Relaxed structures from a DFT study of the coincidence interface of IrAl(110) with O-terminated α-quartz SiO2(0001)

They can include metastable forms and reference structures, such as a clean host or a free molecule. Learned potentials proposed many of the starting structures, and made any amorphous part.

A periodic cell (Al63Ir63O72Si30), relaxed in r2SCAN with the first 38 atoms held:
228
Lattice="0 8.4671 0 -14.9678 0 0 -0.5509 -0.9643 24.3807" pbc="T T T"
Al -13.63 1.872 0.315
Al -1.545 6.118 0.347
Al -4.335 1.843 0.51
Al -7.034 6.009 0.522
Al -10.233 1.601 0.929
Al -10.323 6.021 0.856
Al -1.374 1.68 1.048
Al -7.312 1.724 1.083
Al -13.237 5.799 1.122
Ir -11.654 3.869 1.235
Al -4.306 5.953 1.17
Ir -8.662 8.091 1.24
Ir -5.742 3.913 1.31
Ir -14.893 3.962 1.297
Ir -8.648 4.043 1.282
Ir -2.746 4.045 1.328
Ir -14.695 8.234 1.304
Ir -11.917 8.236 1.289
Ir -2.844 8.154 1.309
Ir -5.69 8.269 1.304
Si -12.215 1.579 22.589
Si -9.733 5.807 22.643
Si -7.29 1.727 22.841
Si -14.732 5.739 22.809
Si -2.179 1.705 22.885
Si -4.705 5.992 22.866
O -13.592 0.952 23.075
O -0.993 4.904 23.404
O -10.976 5.304 23.504
O -5.91 1.82 23.716
O -8.476 5.984 23.684
O -3.346 6.147 23.746
O -8.473 1.478 23.924
O -11.264 1.665 23.922
O -3.3 1.253 24.012
O -0.937 1.65 23.984
O -5.817 5.534 24.011
O -13.712 5.914 24.083
Ir -8.777 1.673 3.243
Al -13.236 3.777 3.179
Al -10.236 3.807 3.224
Ir -11.759 5.913 3.246
Al -10.265 8.026 3.16
Al -1.266 8.033 3.231
Ir -14.76 1.724 3.291
Ir -11.74 1.683 3.281
Ir -5.776 1.7 3.307
Ir -2.781 1.689 3.28
Al -7.262 3.815 3.262
Al -4.264 3.794 3.281
Al -1.295 3.828 3.314
Ir -14.739 5.916 3.28
Ir -8.777 5.929 3.28
Ir -5.781 5.924 3.288
Ir -2.762 5.95 3.327
Al -7.257 8.023 3.253
Al -13.273 8.056 3.3
Al -4.276 8.055 3.308
Al -13.248 1.708 5.336
Al -10.278 1.698 5.322
Al -7.271 1.699 5.33
Al -4.268 1.703 5.349
Al -1.279 1.705 5.333
Al -13.263 5.93 5.327
Al -10.259 5.933 5.322
Al -7.284 5.935 5.335
Al -4.269 5.939 5.34
Ir -14.74 3.811 5.4
Ir -11.759 3.819 5.37
Ir -8.769 3.799 5.374
Ir -5.773 3.816 5.393
Ir -2.775 3.819 5.4
Al -1.26 5.943 5.36
Ir -11.758 8.033 5.371
Ir -5.775 8.042 5.396
Ir -14.754 8.059 5.393
Ir -8.774 8.054 5.369
Ir -2.765 8.051 5.404
Ir -8.774 1.705 7.446
Ir -8.766 5.925 7.442
Ir -14.749 1.697 7.477
Ir -11.762 1.704 7.452
Ir -5.763 1.697 7.453
Ir -2.767 1.704 7.453
Al -13.264 3.824 7.516
Al -10.265 3.818 7.506
Al -7.25 3.818 7.503
Al -4.279 3.817 7.495
Al -1.264 3.824 7.521
Ir -14.747 5.945 7.476
Ir -11.766 5.934 7.453
Ir -5.766 5.926 7.454
Ir -2.762 5.932 7.457
Al -13.259 8.054 7.522
Al -10.27 8.056 7.47
Al -7.278 8.05 7.5
Al -4.245 8.053 7.514
Al -1.284 8.055 7.537
Al -7.276 1.696 9.528
Ir -11.756 3.838 9.548
Ir -2.805 3.841 9.526
Ir -11.75 8.071 9.543
Ir -8.802 8.06 9.527
Ir -5.773 8.055 9.528
Al -13.254 1.731 9.621
Al -10.269 1.714 9.608
Al -4.234 1.688 9.59
Al -1.3 1.713 9.614
Ir -8.728 3.841 9.568
Ir -14.767 3.859 9.586
Al -10.26 5.951 9.557
Al -7.252 5.963 9.575
Al -4.242 5.974 9.557
Ir -14.737 8.058 9.592
Ir -2.762 8.066 9.573
Ir -5.766 3.836 9.652
Al -13.301 5.942 9.658
Al -1.276 5.963 9.673
Ir -5.755 1.604 11.533
Ir -14.802 1.696 11.603
Ir -8.75 1.689 11.588
Ir -11.761 5.946 11.592
Ir -8.719 5.982 11.586
Ir -5.709 6.026 11.584
Al -7.31 -0.384 11.708
Ir -2.823 1.566 11.704
Ir -11.702 1.74 11.655
Al -10.216 3.893 11.736
Ir -2.819 6.09 11.668
Al -13.236 -0.34 11.754
Ir -14.769 5.993 11.798
Ir -7.105 3.79 11.99
Ir -4.264 3.834 11.984
Ir -1.424 3.817 11.998
Al -10.28 7.91 12.25
Al -13.331 3.691 12.251
Al -4.386 -0.484 12.423
Al -1.219 -0.367 12.436
Al -7.252 5.794 13.614
Al -10.092 1.68 13.668
Al -4.569 1.874 13.681
Al -12.892 5.905 13.723
Al -1.982 5.241 13.918
Al -1.06 2.234 13.959
O -10.374 -0.058 14.101
O -13.094 4.148 14.113
O -4.813 0.067 14.172
O -1.115 0.313 14.204
O -7.509 4.151 14.214
O -6.801 6.88 14.846
O -2.218 3.728 14.896
O -9.529 2.566 15.01
O -2.043 6.524 15.088
O -12.24 6.753 15.058
O -14.79 2.446 15.168
O -4.487 2.494 15.267
Si -5.805 -0.475 15.401
Si -11.175 -0.595 15.459
Si -13.76 3.592 15.537
Si -8.457 3.668 15.455
Si -1.356 -0.586 15.587
Si -3.474 3.518 15.938
O -6.672 0.76 15.972
O -9.24 4.977 15.999
O -11.931 0.686 16.079
O -14.485 4.919 16.126
O -4.244 4.894 16.261
O -2.231 0.446 16.477
O -15.038 7.449 16.504
O -10.051 7.386 16.512
O -12.617 3.124 16.587
O -7.466 3.167 16.633
O -4.895 7.418 16.604
Si -6.928 1.764 17.213
Si -9.504 6.027 17.194
Si -12.06 1.763 17.276
O -2.792 2.937 17.278
Si -14.57 6.078 17.253
Si -4.49 6.054 17.355
Si -2.201 1.497 17.704
O -13.133 6.295 17.948
O -10.612 1.99 17.954
O -8.138 6.307 18.007
O -5.563 1.994 18.053
O -8.07 1.169 18.191
O -0.708 1.714 18.235
O -10.624 5.465 18.21
O -3.135 6.321 18.172
O -13.093 1.241 18.412
O -5.632 5.614 18.407
O -0.648 5.597 18.402
O -3.193 0.967 18.859
Si -9.472 1.413 18.95
Si -12.016 5.735 18.978
Si -7.083 5.745 19.09
Si -14.459 1.433 19.249
Si -2.03 5.796 19.211
Si -4.66 1.49 19.291
O -9.9 -0.017 19.562
O -12.457 4.326 19.625
O -7.517 4.292 19.642
O -2.522 4.436 19.946
O -5.38 0.231 19.966
O -14.803 0.098 20.094
O -9.292 2.461 20.168
O -11.842 6.822 20.157
O -14.354 2.671 20.279
O -4.491 2.695 20.354
O -7.027 6.731 20.38
O -1.866 6.909 20.36
Si -10.825 -0.556 20.774
Si -8.435 3.658 20.811
Si -13.31 3.758 20.87
Si -3.516 3.779 21.033
Si -6.226 -0.535 21.083
Si -0.918 -0.51 21.122
O -11.606 0.694 21.393
O -9.398 4.772 21.441
O -14.112 4.983 21.536
O -1.896 0.625 21.745
O -4.476 4.88 21.73
O -7.235 0.476 21.818
O -9.952 7.249 21.949
O -12.375 3.072 21.983
O -7.49 3.089 22.004
O -2.625 3.068 22.19
O -5.18 7.369 22.197
O -15.153 7.219 22.341

A periodic cell (Al63Ir63O72Si30), relaxed in r2SCAN with the first 38 atoms held:
228
Lattice="0 8.4671 0 -14.9678 0 0 -0.5509 -0.9643 24.3807" pbc="T T T"
Al -13.63 1.872 0.315
Al -1.545 6.118 0.347
Al -4.335 1.843 0.51
Al -7.034 6.009 0.522
Al -10.233 1.601 0.929
Al -10.323 6.021 0.856
Al -1.374 1.68 1.048
Al -7.312 1.724 1.083
Al -13.237 5.799 1.122
Ir -11.654 3.869 1.235
Al -4.306 5.953 1.17
Ir -8.662 8.091 1.24
Ir -5.742 3.913 1.31
Ir -14.893 3.962 1.297
Ir -8.648 4.043 1.282
Ir -2.746 4.045 1.328
Ir -14.695 8.234 1.304
Ir -11.917 8.236 1.289
Ir -2.844 8.154 1.309
Ir -5.69 8.269 1.304
Si -12.215 1.579 22.589
Si -9.733 5.807 22.643
Si -7.29 1.727 22.841
Si -14.732 5.739 22.809
Si -2.179 1.705 22.885
Si -4.705 5.992 22.866
O -13.592 0.952 23.075
O -0.993 4.904 23.404
O -10.976 5.304 23.504
O -5.91 1.82 23.716
O -8.476 5.984 23.684
O -3.346 6.147 23.746
O -8.473 1.478 23.924
O -11.264 1.665 23.922
O -3.3 1.253 24.012
O -0.937 1.65 23.984
O -5.817 5.534 24.011
O -13.712 5.914 24.083
Ir -8.78 1.672 3.237
Al -13.24 3.772 3.174
Al -10.238 3.804 3.22
Ir -11.764 5.91 3.247
Al -10.268 8.023 3.16
Al -1.27 8.024 3.235
Ir -14.768 1.718 3.296
Ir -11.745 1.678 3.277
Ir -5.778 1.698 3.304
Ir -2.782 1.684 3.283
Al -7.264 3.814 3.258
Al -4.266 3.79 3.278
Al -1.3 3.823 3.312
Ir -14.743 5.911 3.287
Ir -8.781 5.927 3.277
Ir -5.783 5.922 3.289
Ir -2.766 5.944 3.333
Al -13.28 8.049 3.302
Al -7.258 8.019 3.252
Al -4.275 8.049 3.311
Al -13.251 1.698 5.331
Al -10.282 1.694 5.316
Al -7.277 1.693 5.325
Al -4.276 1.691 5.347
Al -1.289 1.69 5.344
Al -13.272 5.926 5.335
Al -10.26 5.931 5.321
Al -7.289 5.935 5.333
Ir -14.747 3.8 5.396
Ir -11.763 3.816 5.36
Ir -8.772 3.797 5.365
Ir -5.783 3.812 5.387
Ir -2.785 3.809 5.397
Al -4.275 5.935 5.35
Al -1.269 5.936 5.372
Ir -14.761 8.048 5.402
Ir -11.764 8.029 5.369
Ir -5.781 8.038 5.393
Ir -2.77 8.039 5.411
Ir -8.78 8.052 5.362
Ir -11.763 1.7 7.442
Ir -8.779 1.705 7.436
Ir -5.782 1.68 7.445
Ir -2.79 1.674 7.447
Ir -11.764 5.936 7.449
Ir -8.769 5.93 7.437
Ir -14.742 1.671 7.475
Al -13.251 3.816 7.486
Al -10.27 3.821 7.494
Al -7.263 3.819 7.499
Al -4.313 3.806 7.477
Al -1.274 3.808 7.498
Ir -14.756 5.929 7.5
Ir -5.784 5.939 7.456
Ir -2.778 5.907 7.48
Al -13.268 8.042 7.532
Al -7.281 8.048 7.499
Al -4.257 8.038 7.527
Al -10.275 8.054 7.468
Al -1.294 8.027 7.56
Al -7.285 1.724 9.55
Ir -2.817 3.744 9.474
Ir -14.754 3.814 9.519
Ir -11.762 3.839 9.535
Ir -8.767 3.846 9.535
Ir -5.76 3.817 9.539
Ir -11.751 8.083 9.544
Ir -8.789 8.066 9.511
Al -13.236 1.724 9.629
Al -10.273 1.715 9.592
Al -4.282 1.677 9.611
Al -1.301 1.684 9.592
Al -7.258 5.926 9.621
Al -4.267 5.924 9.587
Al -10.262 5.957 9.563
Ir -14.745 8.051 9.645
Ir -5.799 8.062 9.556
Ir -2.785 8.068 9.613
Al -13.29 5.929 9.652
Ir -1.337 5.907 9.886
Ir -8.785 1.736 11.588
Ir -5.774 1.735 11.575
Ir -14.823 1.795 11.602
Ir -11.735 5.987 11.603
Ir -8.754 5.983 11.622
Al -7.329 -0.327 11.693
Ir -2.782 1.681 11.711
Ir -11.688 1.767 11.658
Al -10.259 3.92 11.719
Ir -5.79 5.96 11.662
Al -13.207 -0.239 11.812
Ir -1.415 4.016 11.806
Ir -14.603 6.109 11.846
Ir -3.01 6.267 11.787
Ir -4.128 3.948 12.011
Al -7.232 3.7 12.245
Al -13.237 3.729 12.276
Al -10.248 7.946 12.27
Al -4.565 -0.406 12.448
Al -1.164 -0.288 12.433
Al -7.299 5.949 13.639
Al -10.084 1.734 13.679
Al -4.57 1.926 13.687
Al -12.878 5.933 13.764
Al -1.076 2.231 13.914
Al -2.157 5.228 13.892
O -10.348 -0.007 14.122
O -13.048 4.16 14.134
O -7.512 4.207 14.107
O -4.85 0.116 14.209
O -1.108 0.308 14.209
O -2.232 3.684 14.832
O -6.844 6.93 14.944
O -9.495 2.628 15.012
O -14.802 2.474 15.115
O -2.03 6.498 15.075
O -12.165 6.753 15.084
O -4.518 2.526 15.285
Si -5.814 -0.43 15.449
Si -8.418 3.733 15.422
Si -11.137 -0.561 15.476
Si -13.766 3.599 15.527
Si -1.358 -0.606 15.575
Si -3.46 3.516 15.932
O -9.172 5.062 15.948
O -6.671 0.806 16.018
O -11.926 0.703 16.086
O -14.488 4.924 16.119
O -4.184 4.919 16.25
O -2.236 0.423 16.473
O -15.037 7.445 16.497
O -10.011 7.445 16.539
O -12.653 3.12 16.604
O -7.4 3.247 16.579
O -4.884 7.438 16.626
Si -6.916 1.845 17.222
Si -14.57 6.077 17.25
Si -9.479 6.063 17.183
Si -12.073 1.77 17.288
O -2.75 2.934 17.251
Si -4.474 6.064 17.355
Si -2.194 1.482 17.691
O -13.133 6.292 17.944
O -10.631 2.018 17.968
O -8.132 6.317 18.029
O -5.558 2.058 18.075
O -8.079 1.28 18.188
O -0.702 1.69 18.231
O -10.621 5.458 18.153
O -3.134 6.332 18.192
O -13.091 1.224 18.425
O -5.627 5.592 18.383
O -0.646 5.597 18.4
O -3.2 0.98 18.845
Si -9.482 1.453 18.959
Si -11.998 5.735 18.954
Si -7.066 5.738 19.091
Si -2.023 5.797 19.218
Si -14.458 1.431 19.255
Si -4.659 1.506 19.296
O -9.872 0.01 19.566
O -12.437 4.335 19.624
O -7.508 4.285 19.64
O -2.514 4.434 19.948
O -5.387 0.242 19.954
O -14.796 0.105 20.114
O -11.803 6.829 20.123
O -9.317 2.485 20.189
O -14.351 2.687 20.263
O -4.479 2.691 20.377
O -6.997 6.72 20.382
O -1.855 6.908 20.367
Si -10.807 -0.546 20.767
Si -8.43 3.666 20.816
Si -13.303 3.767 20.863
Si -3.505 3.782 21.042
Si -6.216 -0.531 21.082
Si -0.915 -0.508 21.132
O -11.607 0.691 21.392
O -9.387 4.787 21.437
O -14.105 4.991 21.532
O -1.901 0.627 21.743
O -4.472 4.884 21.728
O -7.23 0.475 21.816
O -9.948 7.252 21.948
O -12.377 3.071 21.977
O -7.486 3.091 22.005
O -2.614 3.075 22.198
O -5.169 7.374 22.195
O -15.155 7.222 22.353

A periodic cell (Al63Ir63O72Si30), relaxed in r2SCAN with the first 38 atoms held:
228
Lattice="0 8.4671 0 -14.9678 0 0 -0.5509 -0.9643 24.3807" pbc="T T T"
Al -13.63 1.872 0.315
Al -1.545 6.118 0.347
Al -4.335 1.843 0.51
Al -7.034 6.009 0.522
Al -10.233 1.601 0.929
Al -10.323 6.021 0.856
Al -1.374 1.68 1.048
Al -7.312 1.724 1.083
Al -13.237 5.799 1.122
Ir -11.654 3.869 1.235
Al -4.306 5.953 1.17
Ir -8.662 8.091 1.24
Ir -5.742 3.913 1.31
Ir -14.893 3.962 1.297
Ir -8.648 4.043 1.282
Ir -2.746 4.045 1.328
Ir -14.695 8.234 1.304
Ir -11.917 8.236 1.289
Ir -2.844 8.154 1.309
Ir -5.69 8.269 1.304
Si -12.215 1.579 22.589
Si -9.733 5.807 22.643
Si -7.29 1.727 22.841
Si -14.732 5.739 22.809
Si -2.179 1.705 22.885
Si -4.705 5.992 22.866
O -13.592 0.952 23.075
O -0.993 4.904 23.404
O -10.976 5.304 23.504
O -5.91 1.82 23.716
O -8.476 5.984 23.684
O -3.346 6.147 23.746
O -8.473 1.478 23.924
O -11.264 1.665 23.922
O -3.3 1.253 24.012
O -0.937 1.65 23.984
O -5.817 5.534 24.011
O -13.712 5.914 24.083
Ir -8.777 1.667 3.24
Al -13.24 3.769 3.176
Al -10.238 3.797 3.221
Ir -11.761 5.908 3.244
Al -10.266 8.022 3.163
Al -1.269 8.028 3.238
Ir -14.768 1.718 3.296
Ir -11.745 1.676 3.28
Ir -5.776 1.696 3.308
Ir -2.785 1.681 3.286
Al -7.26 3.808 3.262
Al -4.265 3.787 3.282
Al -1.299 3.821 3.315
Ir -14.746 5.913 3.282
Ir -8.778 5.921 3.278
Ir -5.782 5.919 3.29
Ir -2.767 5.945 3.334
Al -13.278 8.05 3.305
Al -7.257 8.017 3.258
Al -4.278 8.049 3.315
Al -13.255 1.695 5.334
Al -10.279 1.683 5.316
Al -7.272 1.683 5.332
Al -1.289 1.694 5.342
Al -13.271 5.922 5.321
Al -10.262 5.923 5.317
Al -7.281 5.926 5.332
Al -4.277 5.931 5.35
Al -4.271 1.689 5.359
Ir -14.746 3.801 5.397
Ir -11.765 3.808 5.364
Ir -8.769 3.785 5.367
Ir -5.773 3.804 5.398
Ir -2.784 3.81 5.408
Al -1.268 5.935 5.367
Ir -11.76 8.02 5.375
Ir -8.778 8.041 5.37
Ir -5.777 8.032 5.401
Ir -2.772 8.04 5.423
Ir -14.764 8.05 5.402
Ir -11.763 1.681 7.442
Ir -8.78 1.68 7.439
Ir -11.772 5.916 7.441
Ir -8.764 5.908 7.427
Ir -14.758 1.681 7.479
Ir -5.766 1.671 7.454
Ir -2.779 1.696 7.476
Al -13.271 3.806 7.504
Al -10.275 3.796 7.488
Al -7.263 3.795 7.494
Al -4.282 3.801 7.522
Al -1.258 3.806 7.508
Ir -14.756 5.932 7.473
Ir -5.773 5.92 7.461
Ir -2.779 5.913 7.48
Al -13.265 8.037 7.529
Al -10.268 8.035 7.494
Al -7.276 8.034 7.514
Al -4.267 8.039 7.542
Al -1.295 8.044 7.563
Al -7.268 1.709 9.545
Ir -11.767 3.802 9.536
Ir -8.78 3.789 9.529
Ir -5.754 3.79 9.541
Al -10.253 5.929 9.498
Ir -8.765 8.05 9.549
Al -13.245 1.71 9.584
Al -10.292 1.681 9.604
Al -4.275 1.679 9.649
Al -1.305 1.677 9.648
Ir -14.772 3.828 9.579
Ir -2.752 3.808 9.56
Al -13.301 5.911 9.635
Al -7.28 5.899 9.58
Al -4.272 5.938 9.611
Al -1.287 5.956 9.647
Ir -14.738 8.039 9.618
Ir -11.766 8.041 9.564
Ir -5.803 8.041 9.588
Ir -2.804 8.058 9.593
Ir -11.7 5.861 11.535
Ir -8.817 5.863 11.549
Ir -14.727 1.681 11.584
Ir -8.77 1.685 11.594
Ir -5.813 1.744 11.638
Ir -5.835 5.751 11.595
Ir -11.735 1.729 11.685
Al -10.282 3.808 11.728
Ir -14.817 5.966 11.742
Ir -2.793 6.094 11.675
Ir -2.861 1.554 11.772
Al -4.108 3.853 11.757
Ir -13.203 -0.419 11.907
Ir -7.328 -0.445 11.916
Ir -1.27 3.799 11.966
Al -10.289 7.912 12.239
Al -7.346 3.679 12.298
Al -13.284 3.755 12.256
Al -1.142 -0.351 12.441
Al -4.628 7.836 12.37
Al -7.267 6.041 13.603
Al -4.543 1.621 13.726
Al -10.028 1.687 13.683
Al -12.872 6.073 13.663
Al -1.102 2.249 13.94
Al -1.905 5.285 13.883
O -10.342 -0.039 14.11
O -13.121 4.284 14.079
O -7.607 4.281 14.078
O -4.825 -0.105 14.231
O -1.059 0.328 14.207
O -2.245 3.775 14.832
O -9.504 2.63 15.003
O -14.79 2.52 15.097
O -1.973 6.534 15.088
O -12.158 6.731 15.08
O -6.833 6.778 15.08
O -4.503 2.545 15.155
Si -8.443 3.754 15.416
Si -11.145 -0.571 15.47
Si -5.825 -0.531 15.498
Si -13.765 3.666 15.489
Si -1.317 -0.564 15.589
Si -3.497 3.552 15.873
O -6.651 0.772 15.974
O -9.217 5.037 16.002
O -11.926 0.709 16.059
O -14.507 4.954 16.137
O -4.272 4.919 16.231
O -2.229 0.464 16.449
O -12.621 3.157 16.524
O -7.38 3.226 16.513
O -10.019 7.446 16.544
O -15.019 7.489 16.543
O -4.897 7.444 16.723
Si -12.091 1.799 17.24
Si -6.93 1.821 17.172
O -2.826 2.945 17.207
Si -9.476 6.076 17.21
Si -14.553 6.104 17.271
Si -4.483 6.036 17.382
Si -2.228 1.52 17.672
O -13.104 6.306 17.941
O -10.662 2.026 17.957
O -5.587 2.037 18.049
O -8.105 6.332 18.024
O -8.115 1.276 18.125
O -0.749 1.759 18.232
O -10.594 5.49 18.216
O -3.103 6.27 18.161
O -13.142 1.275 18.358
O -5.607 5.566 18.441
O -0.608 5.614 18.438
O -3.224 0.987 18.82
Si -9.502 1.451 18.929
Si -11.993 5.748 18.977
Si -7.065 5.737 19.104
Si -14.488 1.459 19.226
Si -2.006 5.787 19.224
Si -4.682 1.51 19.277
O -9.889 0.008 19.547
O -12.44 4.34 19.626
O -7.53 4.287 19.635
O -5.402 0.252 19.957
O -2.495 4.427 19.961
O -14.822 0.119 20.071
O -9.316 2.474 20.166
O -11.826 6.838 20.153
O -14.352 2.688 20.263
O -4.49 2.707 20.347
O -7.005 6.718 20.397
O -1.878 6.918 20.36
Si -10.805 -0.542 20.767
Si -8.444 3.658 20.809
Si -13.304 3.765 20.863
Si -3.511 3.781 21.034
Si -6.218 -0.531 21.087
Si -0.918 -0.504 21.113
O -11.594 0.698 21.395
O -9.4 4.772 21.444
O -14.107 4.984 21.537
O -1.895 0.629 21.742
O -4.472 4.885 21.726
O -7.234 0.469 21.826
O -9.937 7.25 21.939
O -12.377 3.07 21.977
O -7.493 3.083 21.995
O -2.632 3.068 22.198
O -5.165 7.376 22.196
O -15.146 7.219 22.325

A slab (Al63Ir63O72Si30), relaxed in r2SCAN with the first 38 atoms held:
228
Lattice="0 8.4671 0 -14.9678 0 0 0 0 37.2733" pbc="T T F"
Si -12.215 1.579 15.01
Si -9.733 5.807 15.064
Si -14.732 5.739 15.23
Si -7.29 1.727 15.262
Si -2.179 1.705 15.306
Si -4.705 5.992 15.287
O -13.592 0.952 15.496
O -0.993 4.904 15.825
O -10.976 5.304 15.925
O -5.91 1.82 16.137
O -8.476 5.984 16.105
O -3.346 6.147 16.168
O -8.473 1.478 16.345
O -11.264 1.665 16.343
O -3.3 1.253 16.433
O -0.937 1.65 16.406
O -5.817 5.534 16.432
O -13.712 5.914 16.504
Al -14.181 0.908 17.117
Al -2.096 5.154 17.149
Al -4.885 0.878 17.312
Al -7.585 5.045 17.324
Al -10.784 0.637 17.731
Al -10.874 5.057 17.658
Al -1.925 0.715 17.85
Al -7.863 0.76 17.885
Al -13.788 4.834 17.924
Ir -12.205 2.905 18.037
Al -4.857 4.988 17.972
Ir -9.213 7.127 18.042
Ir -6.293 2.949 18.112
Ir -0.476 2.998 18.099
Ir -9.199 3.079 18.084
Ir -3.297 3.081 18.13
Ir -3.395 7.19 18.111
Ir -12.468 7.272 18.091
Ir -6.241 7.305 18.106
Ir -0.278 7.27 18.105
O -8.783 2.97 6.516
O -11.361 7.246 6.545
O -6.061 7.262 6.503
O -13.94 2.916 6.646
O -3.56 3.072 6.633
O -1.35 7.32 6.624
O -7.068 6.509 7.518
O -4.601 2.247 7.551
O -2.261 6.449 7.632
O -9.654 2.236 7.659
O -12.179 6.407 7.656
O -14.811 2.132 7.755
Si -8.684 3.485 8.045
Si -11.269 7.68 8.1
Si -6.123 7.72 8.052
Si -13.862 3.38 8.194
Si -3.713 3.446 8.198
Si -1.348 7.668 8.204
O -6.763 0.638 8.506
O -9.302 4.871 8.517
O -11.974 0.528 8.655
O -14.523 4.738 8.702
O -4.419 4.785 8.694
O -2.049 0.506 8.789
O -7.41 3.153 8.98
O -9.957 7.379 8.994
O -12.587 3.051 9.123
O -4.958 7.346 9.104
O -0.108 7.287 9.161
O -2.581 3.049 9.279
Si -6.919 1.761 9.645
Si -9.426 6 9.658
Si -12.032 1.678 9.78
Si -14.523 5.911 9.806
Si -4.469 5.964 9.786
Si -2.072 1.651 9.918
O -10.564 1.95 10.395
O -5.513 2.028 10.408
O -13.037 6.182 10.371
O -3.012 6.207 10.446
O -7.995 6.262 10.371
O -0.609 1.883 10.554
O -8.012 1.255 10.717
O -10.497 5.489 10.756
O -13.053 1.201 10.949
O -0.545 5.468 11.02
O -5.508 5.557 10.959
O -3.104 1.201 11.089
Si -9.444 1.415 11.434
Si -11.934 5.697 11.455
Si -7.004 5.729 11.537
Si -4.589 1.519 11.637
Si -2.014 5.739 11.632
Si -14.475 1.466 11.666
O -9.858 8.44 12.022
O -12.391 4.292 12.094
O -7.5 4.298 12.093
O -5.235 0.207 12.314
O -2.581 4.404 12.346
O -14.943 0.13 12.44
O -9.314 2.478 12.641
O -11.833 6.823 12.606
O -14.355 2.673 12.731
O -1.959 6.904 12.747
O -4.506 2.665 12.777
O -6.988 6.783 12.769
Si -10.815 7.914 13.219
Si -8.435 3.673 13.257
Si -13.298 3.752 13.315
Si -6.141 7.971 13.45
Si -3.546 3.758 13.462
Si -0.988 7.942 13.511
O -11.605 0.705 13.807
O -9.401 4.804 13.843
O -14.094 4.983 13.966
O -7.148 0.539 14.166
O -1.945 0.603 14.174
O -4.498 4.859 14.165
O -12.37 3.077 14.434
O -9.95 7.266 14.403
O -7.509 3.115 14.465
O -2.625 3.065 14.604
O -5.148 7.371 14.592
O -0.203 7.199 14.697
Al -13.787 2.801 19.972
Al -10.784 2.832 20.022
Al -10.814 7.053 19.958
Al -1.822 7.056 20.028
Ir -12.286 0.711 20.085
Ir -9.326 0.701 20.054
Ir -6.332 0.727 20.12
Ir -3.338 0.715 20.087
Ir -0.347 0.751 20.093
Al -7.812 2.843 20.064
Al -4.821 2.819 20.081
Al -1.85 2.853 20.111
Ir -12.306 4.939 20.053
Ir -0.325 4.944 20.083
Ir -9.324 4.955 20.094
Ir -6.335 4.953 20.102
Ir -3.322 4.976 20.138
Al -7.81 7.049 20.058
Al -13.822 7.081 20.099
Al -4.83 7.081 20.112
Al -13.792 0.727 22.123
Al -10.825 0.718 22.129
Al -7.83 0.717 22.14
Al -1.839 0.723 22.125
Al -13.815 4.951 22.118
Al -10.803 4.955 22.127
Al -4.827 0.72 22.157
Ir -12.308 2.84 22.172
Ir -9.316 2.82 22.191
Ir -6.33 2.837 22.216
Ir -3.338 2.84 22.205
Ir -0.325 2.83 22.195
Al -7.834 4.959 22.156
Al -4.834 4.959 22.154
Al -1.82 4.96 22.158
Ir -12.298 7.053 22.176
Ir -9.329 7.074 22.192
Ir -6.333 7.063 22.213
Ir -3.324 7.064 22.216
Ir -0.342 7.079 22.186
Ir -12.305 0.716 24.266
Ir -9.326 0.718 24.29
Ir -6.336 0.707 24.28
Ir -3.329 0.705 24.257
Ir -0.326 0.712 24.255
Al -13.807 2.837 24.292
Al -10.822 2.833 24.283
Al -7.814 2.84 24.309
Al -4.825 2.834 24.304
Al -1.83 2.829 24.29
Ir -12.309 4.947 24.259
Ir -9.32 4.947 24.286
Ir -3.329 4.939 24.29
Ir -6.324 4.958 24.306
Ir -0.337 4.953 24.27
Al -13.804 7.067 24.264
Al -10.826 7.072 24.304
Al -7.837 7.068 24.303
Al -4.815 7.061 24.313
Al -1.828 7.065 24.319
Ir -0.336 2.834 26.348
Al -13.818 0.733 26.398
Al -10.827 0.719 26.445
Al -7.819 0.726 26.417
Al -4.854 0.705 26.377
Al -1.78 0.698 26.374
Ir -12.294 2.826 26.362
Ir -9.32 2.84 26.384
Ir -6.323 2.84 26.378
Ir -3.324 2.756 26.357
Al -13.807 4.943 26.386
Al -1.877 4.944 26.436
Al -10.831 4.966 26.388
Ir -12.345 7.088 26.374
Ir -9.332 7.076 26.396
Ir -6.342 7.065 26.392
Ir -3.326 7.08 26.376
Ir -0.294 7.067 26.367
Al -4.773 4.934 26.456
Al -7.819 4.953 26.45
Ir -3.314 0.641 28.385
Ir -12.344 4.897 28.413
Ir -0.317 4.914 28.405
Ir -9.33 0.734 28.509
Ir -12.33 0.821 28.498
Ir -6.264 0.757 28.473
Ir -0.363 0.829 28.472
Ir -9.328 4.988 28.495
Ir -6.319 4.996 28.511
Al -13.845 2.845 28.614
Al -7.783 2.799 28.553
Al -10.809 2.918 28.572
Ir -3.327 5.241 28.554
Al -10.961 7.022 28.571
Al -4.917 7.125 28.649
Al -7.811 7.174 28.576
Al -1.599 7.106 28.654
Ir -4.661 2.955 28.762
Ir -2.001 2.96 28.754
Ir -13.83 7.152 28.843
Al -10.84 0.742 30.375
Al -4.738 1.19 30.424
Al -1.891 1.205 30.431
Al -7.853 4.991 30.374
Al -13.792 5.36 30.367
Al -3.32 3.653 30.678
